Relaxed structures from a DFT study of W on Hf's site in HfZrO4 (Pc)

They can include metastable forms and reference structures, such as a clean host or a free molecule. Learned potentials proposed many of the starting structures, and made any amorphous part.

A periodic cell (Hf23O96WZr24, charge +1, net moment 1 μB), relaxed in HSE06:
144
Lattice="-5.2731 -10.1022 5.0861 -5.25 5.0511 -10.1482 5.2808 -5.0511 -10.1641" pbc="T T T"
Zr -0.132 -1.188 -17.771
O -1.467 -4.967 -16.455
O -1.392 0.17 -16.493
O -0.72 -2.231 -15.991
W -2.404 -6.237 -15.222
Hf 0.213 -3.855 -15.212
Hf -2.439 -1.178 -15.227
O -3.752 -5.292 -13.981
O -1.198 -4.879 -13.99
O -3.811 -0.185 -13.955
O -1.176 0.173 -13.967
O -1.965 -7.17 -13.551
O -4.551 -7.94 -13.404
O -4.539 -2.898 -13.423
O 0.725 -2.867 -13.431
O -1.903 -2.188 -13.434
Zr -2.782 -8.923 -12.681
Zr -5.405 -6.253 -12.667
Zr -0.119 -6.214 -12.693
Zr -2.766 -3.865 -12.689
Zr 2.506 -3.859 -12.681
Zr -0.138 -1.176 -12.682
Zr -2.775 1.187 -12.684
O -4.029 -10.278 -11.419
O -1.409 -9.923 -11.412
O -4.035 -5.226 -11.423
O 1.226 -5.23 -11.419
O -1.397 -4.872 -11.427
O 3.862 -4.87 -11.417
O -4.034 -0.173 -11.407
O -1.398 0.188 -11.415
O -3.349 -7.893 -10.904
O -5.981 -7.252 -10.871
O -0.735 -7.268 -10.946
O -3.344 -2.852 -10.883
O 1.926 -2.853 -10.883
O -5.974 -2.193 -10.874
O -0.71 -2.193 -10.886
O -3.351 2.219 -10.89
Hf 0.182 -8.924 -10.156
Hf -2.442 -6.224 -10.153
Hf 2.82 -6.229 -10.154
Hf -2.435 -11.277 -10.142
Hf -5.075 -8.926 -10.143
Hf -5.077 -3.875 -10.149
Hf 0.191 -3.865 -10.146
Hf -2.441 -1.176 -10.148
Hf -5.074 1.181 -10.141
O -3.814 -10.276 -8.882
O -1.177 -9.933 -8.883
O -3.817 -5.225 -8.887
O 1.449 -5.228 -8.886
O -6.454 -4.872 -8.871
O -1.184 -4.88 -8.889
O 4.084 -4.875 -8.897
O -3.818 -0.179 -8.877
O -1.182 0.177 -8.882
O -6.442 0.187 -8.844
O -4.541 -7.915 -8.351
O 0.717 -7.922 -8.352
O -1.906 -7.245 -8.371
O 3.348 -7.237 -8.363
O 0.713 -2.866 -8.35
O -1.921 -2.187 -8.352
O -4.542 2.189 -8.35
O -1.905 -12.288 -8.345
O -7.179 -7.233 -8.335
O -4.56 -2.873 -8.336
O -7.171 -2.187 -8.345
Zr -0.135 -11.296 -7.604
Zr -2.77 -8.918 -7.604
Zr 2.478 -8.909 -7.612
Zr -5.406 -6.241 -7.601
Zr -0.147 -6.237 -7.604
Zr -8.026 -3.869 -7.616
Zr -2.781 -3.867 -7.605
Zr 2.481 -3.866 -7.607
Zr -5.403 -1.19 -7.607
Zr -0.151 -1.186 -7.605
Zr -2.779 1.189 -7.603
O -4.032 -10.282 -6.331
O 1.274 -10.336 -6.298
O -1.384 -9.921 -6.336
O -9.301 -5.162 -6.317
O -4.04 -5.231 -6.331
O 1.221 -5.235 -6.335
O -1.415 -4.875 -6.333
O -6.67 -4.847 -6.32
O -4.071 -0.16 -6.33
O -1.421 0.178 -6.331
O -0.719 -12.305 -5.807
O -3.346 -7.905 -5.807
O 1.91 -7.912 -5.817
O -0.715 -7.258 -5.803
O -5.978 -7.236 -5.791
O 1.91 -2.857 -5.807
O -3.39 -2.831 -5.813
O -8.591 -2.731 -5.778
O -0.733 -2.205 -5.807
O -3.349 2.203 -5.797
O -6.041 -2.161 -5.745
Hf 0.164 -13.965 -5.054
Hf -2.445 -11.276 -5.065
Hf -5.078 -8.921 -5.061
Hf 0.195 -8.937 -5.075
Hf -7.711 -6.224 -5.059
Hf -2.447 -6.234 -5.063
Hf -5.082 -3.884 -5.059
Hf 0.177 -3.876 -5.068
Hf -2.45 -1.179 -5.063
O -3.816 -10.272 -3.799
O -1.167 -9.941 -3.802
O -9.085 -5.222 -3.793
O -3.831 -5.214 -3.805
O -6.466 -4.855 -3.786
O -1.192 -4.88 -3.797
O -3.822 -0.17 -3.797
O -1.185 0.173 -3.8
O -1.924 -12.294 -3.271
O -4.552 -7.911 -3.267
O -7.189 -7.231 -3.266
O -1.919 -7.239 -3.266
O -4.58 -2.857 -3.267
O 0.706 -2.863 -3.277
O -1.928 -2.184 -3.267
Zr -2.784 -8.917 -2.519
Zr -5.422 -6.238 -2.519
Zr -0.151 -6.245 -2.527
Zr -2.787 -3.864 -2.518
Zr -0.147 -1.18 -2.52
O -1.419 -9.926 -1.252
O -4.057 -10.283 -1.249
O -4.054 -5.229 -1.248
O -1.418 -4.868 -1.246
O -3.356 -7.905 -0.717
O -5.988 -7.25 -0.721
O -3.367 -2.85 -0.724
O -0.722 -2.189 -0.726
Hf -2.463 -11.285 0.012
Hf -5.092 -8.926 0.017
Hf -2.459 -6.23 0.016
O -3.827 -10.28 1.282
O -3.831 -5.224 1.288
O -4.552 -7.919 1.817

A periodic cell (Hf23O96WZr24, charge +2), relaxed in HSE06:
144
Lattice="-5.2731 -10.1022 5.0861 -5.25 5.0511 -10.1482 5.2808 -5.0511 -10.1641" pbc="T T T"
Zr -0.098 -1.204 -17.75
O -1.39 -4.869 -16.491
O -1.395 0.171 -16.535
O -0.698 -2.2 -15.977
Hf -2.425 -6.217 -15.211
Hf 0.198 -3.875 -15.226
Hf -2.435 -1.18 -15.236
O -1.184 -4.891 -13.971
O -3.809 -0.183 -13.962
O -1.176 0.169 -13.984
O -3.818 -5.25 -13.946
O -4.6 -7.973 -13.57
O -1.921 -7.24 -13.426
O -4.541 -2.874 -13.437
O 0.739 -2.861 -13.433
O -1.901 -2.193 -13.441
Zr -2.735 -8.927 -12.685
Zr -5.414 -6.228 -12.666
Zr -0.133 -6.234 -12.682
Zr -2.773 -3.863 -12.678
Zr 2.49 -3.854 -12.696
Zr -0.144 -1.185 -12.688
Zr -2.771 1.179 -12.698
O -4.021 -10.279 -11.421
O -1.402 -9.923 -11.411
O -4.041 -5.225 -11.407
O 1.252 -5.228 -11.418
O -1.397 -4.869 -11.415
O 3.908 -4.809 -11.374
O -4.03 -0.167 -11.411
O -1.407 0.185 -11.416
O -3.376 -7.874 -10.956
O -5.992 -7.265 -10.897
O -0.717 -7.249 -10.896
O -3.347 -2.846 -10.89
O 1.954 -2.842 -10.888
O -5.98 -2.194 -10.872
O -0.702 -2.198 -10.885
O -3.368 2.25 -10.924
Hf 0.195 -8.904 -10.16
Hf -2.445 -6.225 -10.152
Hf 2.823 -6.232 -10.165
Hf -5.074 1.178 -10.155
Hf -2.44 -11.286 -10.14
Hf -5.069 -8.924 -10.145
Hf -5.07 -3.867 -10.138
Hf 0.2 -3.87 -10.143
Hf -2.44 -1.18 -10.145
O 4.234 -4.819 -8.977
O -3.804 -10.273 -8.877
O -1.172 -9.91 -8.889
O -3.811 -5.223 -8.878
O 1.511 -5.188 -8.884
O -6.454 -4.866 -8.871
O -1.162 -4.887 -8.885
O -3.821 -0.17 -8.885
O -6.453 0.191 -8.877
O -1.188 0.175 -8.873
O -4.531 -7.917 -8.36
O 0.74 -7.906 -8.366
O -1.913 -7.255 -8.369
O -7.167 -7.247 -8.355
O 3.364 -7.187 -8.358
O 0.712 -2.846 -8.356
O -4.528 2.198 -8.367
O -1.884 -12.28 -8.321
O -4.554 -2.863 -8.343
O -7.196 -2.174 -8.331
O -1.922 -2.186 -8.344
Zr -0.111 -11.247 -7.678
Zr -2.77 -8.923 -7.588
Zr 2.504 -8.895 -7.614
Zr -5.411 -6.243 -7.605
Zr -0.149 -6.246 -7.606
Zr -2.783 -3.865 -7.596
Zr -8.023 -3.85 -7.597
Zr 2.465 -3.824 -7.57
Zr -5.412 -1.181 -7.604
Zr -0.163 -1.186 -7.583
Zr -2.777 1.168 -7.598
O -4.052 -10.287 -6.318
O 1.231 -10.335 -6.333
O -1.397 -10.053 -6.33
O -4.062 -5.235 -6.326
O 1.21 -5.238 -6.335
O -9.439 -5.119 -6.251
O -6.726 -4.906 -6.324
O -1.422 -4.892 -6.333
O -4.047 -0.183 -6.331
O -1.414 0.184 -6.317
O -3.344 -7.927 -5.798
O 1.917 -7.925 -5.816
O -5.973 -7.257 -5.793
O -0.737 -7.299 -5.835
O -3.367 -2.853 -5.797
O 1.896 -2.852 -5.804
O -6.035 -2.231 -5.822
O -0.737 -2.207 -5.801
O -3.351 2.2 -5.804
O -0.628 -12.508 -5.707
O -8.663 -2.94 -5.674
W 0.197 -13.989 -5.075
Hf -5.09 -8.931 -5.058
Hf 0.188 -8.943 -5.066
Hf -2.458 -6.242 -5.065
Hf -5.087 -3.876 -5.06
Hf 0.164 -3.889 -5.07
Hf -2.462 -1.179 -5.064
Hf -2.514 -11.265 -5.018
Hf -7.679 -6.268 -5.026
O -3.829 -10.274 -3.784
O -1.192 -9.937 -3.803
O -9.077 -5.187 -3.835
O -3.821 -5.234 -3.797
O -6.438 -4.887 -3.785
O -1.195 -4.884 -3.804
O -3.831 -0.172 -3.802
O -1.196 0.174 -3.785
O -1.934 -12.273 -3.251
O -4.554 -7.921 -3.257
O -7.18 -7.238 -3.251
O -1.92 -7.24 -3.267
O -4.559 -2.865 -3.271
O 0.703 -2.87 -3.286
O -1.928 -2.175 -3.257
Zr -2.786 -8.901 -2.503
Zr -5.398 -6.242 -2.506
Zr -0.145 -6.241 -2.528
Zr -2.786 -3.875 -2.531
Zr -0.176 -1.216 -2.538
O -1.41 -9.933 -1.259
O -1.41 -4.863 -1.259
O -4.054 -10.283 -1.22
O -4.039 -5.222 -1.247
O -3.357 -7.904 -0.708
O -5.978 -7.242 -0.69
O -3.356 -2.84 -0.728
O -0.735 -2.188 -0.739
Hf -2.461 -11.276 0.021
Hf -5.092 -8.924 0.04
Hf -2.451 -6.219 0.003
O -3.822 -10.287 1.338
O -3.837 -5.222 1.281
O -4.547 -7.911 1.838

A periodic cell (Hf23O96WZr24, charge +1, net moment 1 μB), relaxed in HSE06:
144
Lattice="-5.2731 -10.1022 5.0861 -5.25 5.0511 -10.1482 5.2808 -5.0511 -10.1641" pbc="T T T"
Zr -0.124 -1.183 -17.771
O -1.392 -4.869 -16.491
O -1.394 0.174 -16.504
O -0.699 -2.197 -15.969
Hf -2.434 -6.217 -15.22
Hf 0.199 -3.871 -15.226
Hf -2.433 -1.181 -15.229
O -1.184 -4.888 -13.967
O -3.809 -0.181 -13.959
O -1.174 0.17 -13.969
O -3.819 -5.248 -13.948
O -4.598 -7.983 -13.548
O -1.933 -7.244 -13.429
O -4.543 -2.871 -13.429
O 0.732 -2.864 -13.428
O -1.906 -2.192 -13.431
Zr -2.751 -8.938 -12.689
Zr -5.415 -6.231 -12.674
Zr -0.137 -6.236 -12.683
Zr -2.776 -3.865 -12.679
Zr 2.5 -3.857 -12.685
Zr -0.141 -1.188 -12.685
Zr -2.773 1.182 -12.692
O -4.027 -10.282 -11.422
O -1.404 -9.922 -11.414
O -4.042 -5.228 -11.409
O 1.248 -5.233 -11.419
O -1.401 -4.872 -11.414
O 3.912 -4.815 -11.378
O -4.034 -0.171 -11.408
O -1.406 0.185 -11.413
O -3.37 -7.884 -10.946
O -5.981 -7.26 -10.894
O -0.715 -7.25 -10.89
O -3.346 -2.85 -10.884
O 1.921 -2.852 -10.885
O -5.978 -2.194 -10.871
O -0.711 -2.198 -10.882
O -3.362 2.235 -10.912
Hf -2.448 -6.231 -10.152
Hf 2.835 -6.213 -10.157
Hf -2.439 -11.285 -10.143
Hf -5.073 -8.93 -10.145
Hf 0.195 -8.913 -10.147
Hf -5.074 -3.87 -10.139
Hf 0.191 -3.875 -10.147
Hf -2.442 -1.178 -10.144
Hf -5.077 1.18 -10.145
O -3.807 -10.274 -8.884
O -1.172 -9.928 -8.882
O -3.815 -5.226 -8.879
O 1.471 -5.213 -8.887
O -6.452 -4.872 -8.876
O -1.179 -4.882 -8.884
O 4.137 -4.809 -8.914
O -3.819 -0.171 -8.881
O -6.452 0.185 -8.875
O -1.185 0.175 -8.877
O -4.536 -7.916 -8.36
O 0.726 -7.914 -8.351
O -1.915 -7.252 -8.367
O -7.172 -7.244 -8.351
O 3.353 -7.201 -8.356
O 0.713 -2.862 -8.353
O -4.543 2.189 -8.352
O -1.904 -12.286 -8.342
O -4.554 -2.865 -8.342
O -7.193 -2.175 -8.33
O -1.921 -2.186 -8.345
Zr -0.126 -11.284 -7.627
Zr -2.771 -8.925 -7.596
Zr 2.494 -8.904 -7.612
Zr -5.411 -6.243 -7.604
Zr -0.148 -6.239 -7.608
Zr -8.036 -3.86 -7.602
Zr -2.782 -3.866 -7.6
Zr 2.484 -3.853 -7.601
Zr -5.414 -1.181 -7.601
Zr -0.153 -1.19 -7.597
Zr -2.781 1.179 -7.598
O -4.044 -10.288 -6.329
O 1.231 -10.3 -6.336
O -1.402 -9.993 -6.329
O -4.054 -5.233 -6.328
O 1.218 -5.237 -6.339
O -9.382 -5.131 -6.286
O -6.704 -4.891 -6.328
O -1.417 -4.882 -6.334
O -4.047 -0.184 -6.329
O -1.413 0.18 -6.324
O -0.693 -12.421 -5.789
O -3.348 -7.916 -5.803
O 1.917 -7.916 -5.808
O -5.98 -7.254 -5.794
O -0.73 -7.274 -5.822
O -3.362 -2.853 -5.795
O 1.909 -2.857 -5.804
O -6.023 -2.22 -5.811
O -0.728 -2.203 -5.801
O -3.349 2.195 -5.799
O -8.675 -2.887 -5.743
W 0.211 -13.966 -5.069
Hf -5.084 -8.933 -5.064
Hf 0.184 -8.931 -5.07
Hf -2.455 -6.234 -5.065
Hf -5.086 -3.875 -5.063
Hf 0.176 -3.881 -5.072
Hf -2.456 -1.177 -5.062
Hf -2.47 -11.292 -5.048
Hf -7.701 -6.248 -5.045
O -3.823 -10.281 -3.8
O -1.187 -9.933 -3.803
O -9.112 -5.223 -3.822
O -3.826 -5.229 -3.797
O -6.456 -4.88 -3.793
O -1.194 -4.879 -3.804
O -3.825 -0.171 -3.798
O -1.19 0.173 -3.789
O -4.557 -7.922 -3.264
O -7.191 -7.232 -3.26
O -1.922 -7.24 -3.27
O -4.564 -2.865 -3.268
O 0.704 -2.867 -3.28
O -1.928 -2.173 -3.252
O -1.934 -12.266 -3.249
Zr -2.787 -8.914 -2.521
Zr -5.407 -6.242 -2.515
Zr -0.152 -6.238 -2.528
Zr -2.788 -3.865 -2.522
Zr -0.161 -1.196 -2.525
O -1.41 -9.933 -1.265
O -1.416 -4.867 -1.256
O -4.05 -10.286 -1.239
O -4.048 -5.225 -1.247
O -3.356 -7.908 -0.721
O -5.985 -7.249 -0.714
O -3.353 -2.843 -0.717
O -0.728 -2.187 -0.729
Hf -2.459 -11.284 0.011
Hf -5.092 -8.927 0.022
Hf -2.459 -6.225 0.009
O -3.824 -10.29 1.31
O -3.832 -5.225 1.284
O -4.553 -7.913 1.806

A periodic cell (Hf23O96WZr24, charge +1, net moment 1 μB), relaxed in HSE06:
144
Lattice="-5.2731 -10.1022 5.0861 -5.25 5.0511 -10.1482 5.2808 -5.0511 -10.1641" pbc="T T T"
Zr -0.122 -1.191 -17.772
O -1.389 -4.848 -16.486
O -1.467 0.083 -16.456
O -0.759 -2.161 -15.911
Hf -2.43 -6.225 -15.225
Hf 0.199 -3.885 -15.225
W -2.404 -1.187 -15.224
O -3.804 -5.223 -13.959
O -1.185 -4.856 -13.952
O -3.752 -0.242 -13.982
O -1.198 0.171 -13.992
O -1.965 -2.12 -13.553
O -4.534 -7.914 -13.43
O -1.908 -7.231 -13.431
O -4.551 -2.89 -13.405
O 0.701 -2.858 -13.433
Zr -2.771 -8.914 -12.683
Zr -5.405 -6.24 -12.686
Zr -0.141 -6.239 -12.685
Zr -2.782 -3.873 -12.682
Zr 2.494 -3.864 -12.684
Zr -0.119 -1.164 -12.695
Zr -2.766 1.186 -12.69
O -4.063 -10.263 -11.41
O -1.413 -9.925 -11.41
O -4.029 -5.227 -11.42
O 1.227 -5.23 -11.414
O -1.409 -4.872 -11.414
O 3.863 -4.868 -11.411
O -4.035 -0.175 -11.424
O -1.397 0.179 -11.429
O -3.341 -7.9 -10.876
O -5.992 -7.283 -10.907
O -0.707 -7.251 -10.886
O 1.915 -2.851 -10.889
O -3.348 -2.843 -10.905
O -5.981 -2.201 -10.872
O -0.735 -2.218 -10.948
O -3.343 2.198 -10.884
Hf 0.182 -3.874 -10.158
Hf -2.442 -1.173 -10.154
Hf -5.077 1.175 -10.15
Hf -2.442 -11.282 -10.143
Hf -5.06 -8.907 -10.128
Hf 0.189 -8.926 -10.149
Hf -2.435 -6.227 -10.144
Hf 2.822 -6.231 -10.15
Hf -5.074 -3.876 -10.145
O -3.814 -10.273 -8.876
O -1.177 -9.93 -8.879
O -3.813 -5.226 -8.884
O 1.45 -5.225 -8.878
O -6.449 -4.879 -8.882
O -1.177 -4.883 -8.885
O 4.089 -4.865 -8.862
O -3.817 -0.174 -8.888
O -6.454 0.179 -8.873
O -1.183 0.17 -8.891
O 3.36 -7.238 -8.362
O -4.541 -2.865 -8.352
O 0.717 -2.872 -8.354
O -1.905 -2.195 -8.373
O -1.92 -12.286 -8.347
O -4.548 -7.919 -8.346
O 0.729 -7.92 -8.348
O -7.176 -7.24 -8.35
O -1.905 -7.238 -8.347
O -7.179 -2.183 -8.336
O -4.56 2.178 -8.338
Zr -0.14 -11.283 -7.6
Zr -2.767 -8.911 -7.597
Zr 2.505 -8.921 -7.634
Zr -5.411 -6.228 -7.597
Zr -0.135 -6.245 -7.606
Zr -8.048 -3.865 -7.599
Zr -2.77 -3.867 -7.606
Zr 2.478 -3.858 -7.614
Zr -5.406 -1.191 -7.602
Zr -0.147 -1.186 -7.605
Zr -2.78 1.183 -7.607
O -4.047 -10.282 -6.334
O 1.23 -10.214 -6.335
O -1.411 -9.922 -6.332
O 1.275 -5.286 -6.3
O -9.306 -5.225 -6.323
O -4.032 -5.232 -6.333
O -6.671 -4.864 -6.33
O -1.383 -4.87 -6.338
O -4.04 -0.181 -6.333
O -1.415 0.176 -6.335
O -0.714 -12.292 -5.805
O -3.347 -7.905 -5.799
O 1.94 -7.782 -5.795
O -0.718 -7.254 -5.808
O -5.982 -7.245 -5.802
O -3.346 -2.855 -5.808
O 1.911 -2.862 -5.819
O -8.624 -2.833 -5.806
O -5.978 -2.185 -5.792
O -0.715 -2.208 -5.805
O -3.39 2.219 -5.815
Hf 0.184 -13.973 -5.072
Hf -2.453 -11.281 -5.07
Hf -5.082 -8.917 -5.061
Hf 0.164 -8.915 -5.056
Hf -7.714 -6.228 -5.064
Hf -2.445 -6.225 -5.067
Hf -5.078 -3.871 -5.063
Hf 0.195 -3.887 -5.076
Hf -2.447 -1.184 -5.065
O -3.824 -10.28 -3.802
O -1.189 -9.927 -3.812
O -9.091 -5.231 -3.792
O -3.815 -5.222 -3.801
O -6.455 -4.875 -3.797
O -1.166 -4.89 -3.804
O -3.831 -0.164 -3.806
O -1.192 0.171 -3.799
O -1.925 -12.289 -3.278
O -4.56 -7.917 -3.266
O -7.194 -7.239 -3.267
O -1.924 -7.243 -3.273
O -4.552 -2.861 -3.268
O 0.712 -2.899 -3.277
O -1.919 -2.188 -3.268
Zr -2.792 -8.918 -2.523
Zr -0.154 -6.254 -2.521
Zr -5.424 -6.238 -2.521
Zr -2.783 -3.867 -2.52
Zr -0.15 -1.194 -2.529
O -4.052 -10.287 -1.251
O -1.415 -9.933 -1.26
O -4.057 -5.232 -1.25
O -1.419 -4.875 -1.254
O -3.363 -7.909 -0.722
O -6.006 -7.257 -0.722
O -3.355 -2.854 -0.719
O -0.723 -2.194 -0.727
Hf -2.461 -11.281 0.006
Hf -5.095 -8.928 0.017
Hf -2.462 -6.234 0.01
O -3.834 -10.288 1.278
O -3.827 -5.23 1.281
O -4.567 -7.915 1.808

A periodic cell (Hf23O96WZr24, net moment 2 μB), relaxed in HSE06:
144
Lattice="-5.2731 -10.1022 5.0861 -5.25 5.0511 -10.1482 5.2808 -5.0511 -10.1641" pbc="T T T"
Zr -0.138 -1.178 -17.772
O -1.398 -4.874 -16.486
O -1.395 0.178 -16.494
O -0.701 -2.197 -15.961
Hf -2.445 -6.232 -15.221
Hf 0.197 -3.872 -15.222
Hf -2.433 -1.178 -15.222
O -3.807 -5.226 -13.951
O -1.176 -4.881 -13.958
O -3.808 -0.177 -13.954
O -1.172 0.173 -13.962
O -4.541 -7.919 -13.513
O -1.914 -7.24 -13.424
O -4.541 -2.865 -13.418
O 0.727 -2.867 -13.424
O -1.908 -2.186 -13.424
Zr -2.768 -8.925 -12.687
Zr -5.402 -6.24 -12.679
Zr -0.136 -6.238 -12.682
Zr -2.771 -3.864 -12.677
Zr 2.506 -3.867 -12.681
Zr -0.136 -1.188 -12.681
Zr -2.773 1.184 -12.681
O -4.033 -10.282 -11.414
O -1.405 -9.919 -11.408
O -4.036 -5.231 -11.407
O 1.244 -5.236 -11.415
O -1.398 -4.873 -11.41
O 3.899 -4.852 -11.41
O -4.035 -0.18 -11.405
O -1.402 0.18 -11.411
O -3.358 -7.893 -10.917
O -5.972 -7.252 -10.878
O -0.711 -7.25 -10.879
O -3.341 -2.855 -10.874
O 1.919 -2.862 -10.878
O -5.974 -2.196 -10.869
O -0.71 -2.198 -10.878
O -3.344 2.2 -10.88
Hf 2.835 -6.215 -10.156
Hf -2.436 -11.283 -10.139
Hf -5.073 -8.929 -10.14
Hf 0.192 -8.926 -10.136
Hf -2.443 -6.232 -10.147
Hf -5.077 -3.874 -10.139
Hf 0.19 -3.878 -10.148
Hf -2.443 -1.177 -10.143
Hf -5.076 1.177 -10.138
O -3.809 -10.276 -8.881
O -1.172 -9.94 -8.869
O -3.814 -5.228 -8.877
O 1.447 -5.229 -8.885
O -6.447 -4.879 -8.874
O -1.186 -4.878 -8.88
O 4.077 -4.837 -8.903
O -3.816 -0.175 -8.875
O -6.447 0.179 -8.87
O -1.184 0.177 -8.88
O -1.916 -7.247 -8.356
O 3.348 -7.218 -8.353
O -1.914 -12.292 -8.341
O -4.541 -7.918 -8.35
O 0.718 -7.917 -8.343
O -7.178 -7.24 -8.338
O -4.55 -2.868 -8.338
O 0.713 -2.868 -8.349
O -7.181 -2.185 -8.337
O -1.918 -2.184 -8.343
O -4.552 2.184 -8.339
Zr -0.138 -11.315 -7.578
Zr -2.77 -8.927 -7.595
Zr 2.489 -8.912 -7.607
Zr -5.41 -6.239 -7.6
Zr -0.147 -6.236 -7.606
Zr -8.057 -3.858 -7.586
Zr -2.78 -3.866 -7.601
Zr 2.483 -3.864 -7.609
Zr -5.414 -1.185 -7.596
Zr -0.147 -1.186 -7.605
Zr -2.782 1.187 -7.598
O -4.041 -10.288 -6.331
O 1.224 -10.277 -6.332
O -1.407 -9.948 -6.32
O -9.309 -5.215 -6.29
O -4.043 -5.234 -6.328
O 1.221 -5.232 -6.335
O -6.678 -4.875 -6.327
O -1.412 -4.873 -6.331
O -4.045 -0.182 -6.326
O -1.411 0.179 -6.333
O -0.716 -12.341 -5.773
O -3.349 -7.909 -5.799
O 1.915 -7.904 -5.803
O -5.982 -7.251 -5.793
O -0.723 -7.255 -5.808
O -3.354 -2.854 -5.795
O 1.916 -2.858 -5.796
O -8.649 -2.848 -5.809
O -5.999 -2.206 -5.797
O -0.719 -2.198 -5.801
O -3.348 2.194 -5.792
Hf -2.439 -11.305 -5.053
Hf -5.079 -8.932 -5.064
Hf 0.182 -8.924 -5.066
Hf -7.71 -6.234 -5.06
Hf -2.452 -6.229 -5.064
Hf -5.084 -3.875 -5.064
Hf 0.182 -3.872 -5.065
Hf -2.45 -1.177 -5.062
W 0.221 -14.002 -5.041
O -3.824 -10.28 -3.799
O -1.183 -9.928 -3.795
O -9.122 -5.232 -3.801
O -3.827 -5.227 -3.796
O -6.466 -4.874 -3.795
O -1.193 -4.876 -3.801
O -3.821 -0.174 -3.796
O -1.188 0.175 -3.802
O -4.56 -7.919 -3.265
O -7.199 -7.227 -3.256
O -1.924 -7.239 -3.269
O -4.56 -2.867 -3.265
O 0.706 -2.866 -3.265
O -1.925 -2.178 -3.258
O -1.934 -12.268 -3.234
Zr -2.785 -8.921 -2.525
Zr -5.417 -6.238 -2.518
Zr -0.155 -6.237 -2.524
Zr -2.788 -3.861 -2.516
Zr -0.151 -1.176 -2.516
O -1.413 -9.924 -1.256
O -1.42 -4.871 -1.251
O -4.047 -10.288 -1.246
O -4.054 -5.231 -1.246
O -3.356 -7.907 -0.728
O -5.991 -7.252 -0.723
O -3.357 -2.851 -0.715
O -0.726 -2.197 -0.722
Hf -2.455 -11.28 0.014
Hf -5.089 -8.926 0.012
Hf -2.462 -6.23 0.016
O -3.831 -10.283 1.294
O -3.823 -5.223 1.286
O -4.557 -7.908 1.783
